Relaxed structures: In0.5Ga0.5As/Al0.5Ga0.5As0.4375Sb0.5625 on InP(001)

Each layer is strained to the substrate's lattice, and an alloy is one quasirandom cell.

A superlattice of the two layers (Al12As35Ga24In12Sb13), relaxed in r2SCAN:
96
Lattice="8.3226 0 0 0 8.3226 0 0 0 35.4348" pbc="T T T"
Ga 8.308 4.197 0.638
Ga 4.173 4.27 0.593
Ga 4.206 8.216 0.648
In 8.281 8.301 0.755
As 2.092 4.191 1.949
As 6.226 4.264 2.026
As 2.217 8.302 2.084
As 6.104 8.211 2.207
In 2.151 2.128 3.575
In 6.185 2.13 3.591
In 2.113 6.202 3.621
Ga 6.199 6.184 3.587
As 8.203 6.232 5
As 0.01 2.075 5.078
As 4.273 6.124 5.124
As 4.164 2.192 5.244
Ga 4.204 4.197 6.648
In 8.286 4.182 6.62
In 4.201 8.284 6.637
In 8.276 8.287 6.622
As 2.184 4.261 8.04
As 6.143 4.158 8.16
As 2.075 8.213 8.155
As 6.241 0.007 8.275
Ga 2.119 6.196 9.545
In 2.117 2.114 9.562
Ga 6.201 2.119 9.589
Ga 6.211 6.208 9.567
As 0.007 6.126 10.86
As 8.219 2.196 10.974
As 4.161 6.233 10.983
As 4.261 2.081 11.097
Ga 4.194 4.193 12.415
Ga 8.284 4.202 12.388
Ga 4.194 8.283 12.407
In 8.301 8.286 12.353
As 2.07 4.16 13.708
As 2.169 0.005 13.786
As 6.246 4.27 13.831
As 6.164 8.209 13.869
In 2.083 2.107 15.338
In 6.243 2.079 15.306
In 2.09 6.219 15.321
Ga 6.224 6.241 15.33
As 4.257 6.233 16.817
As 8.219 6.259 16.79
As 4.18 2.081 16.898
As 8.307 2.071 16.918
Ga 4.246 4.176 18.198
Ga 8.224 4.208 18.188
Ga 4.185 8.304 18.217
Al 8.3 8.285 18.235
As 6.233 4.191 19.645
As 2.091 8.27 19.591
As 6.234 8.296 19.626
Sb 2.078 4.195 19.67
Al 6.247 2.078 20.937
Ga 2.072 1.948 21.037
Al 6.163 6.252 21.051
Al 2.18 6.376 21.17
Sb 8.291 2.029 22.597
Sb 4.186 2.052 22.552
As 4.208 6.289 22.573
Sb 8.295 6.287 22.624
Ga 4.159 4.253 23.986
Al 0.009 4.152 24.142
Al 4.263 8.233 24.103
Al 8.19 0 24.277
Sb 6.182 4.166 25.649
Sb 2.149 4.179 25.667
Sb 2.123 8.311 25.666
As 6.165 8.306 25.663
Ga 6.131 1.976 27.128
Al 6.132 6.352 27.149
Ga 2.201 2.078 27.236
Ga 2.187 6.249 27.26
As 4.203 2.041 28.655
Sb 8.293 2.046 28.665
As 4.198 6.281 28.667
Sb 8.297 6.281 28.668
Ga 4.253 4.155 29.974
Ga 4.165 0.006 30.107
Ga 8.2 4.173 30.179
Al 0.006 8.311 30.32
Sb 2.139 4.165 31.533
As 6.152 4.185 31.547
As 2.146 8.319 31.598
As 6.183 8.306 31.582
Al 6.193 2.094 32.881
Ga 2.134 2.007 33.027
Al 6.102 6.24 32.98
Al 2.237 6.331 33.063
Sb 8.31 6.201 34.421
Sb 8.285 2.134 34.472
Sb 4.21 2.062 34.595
As 4.191 6.265 34.556
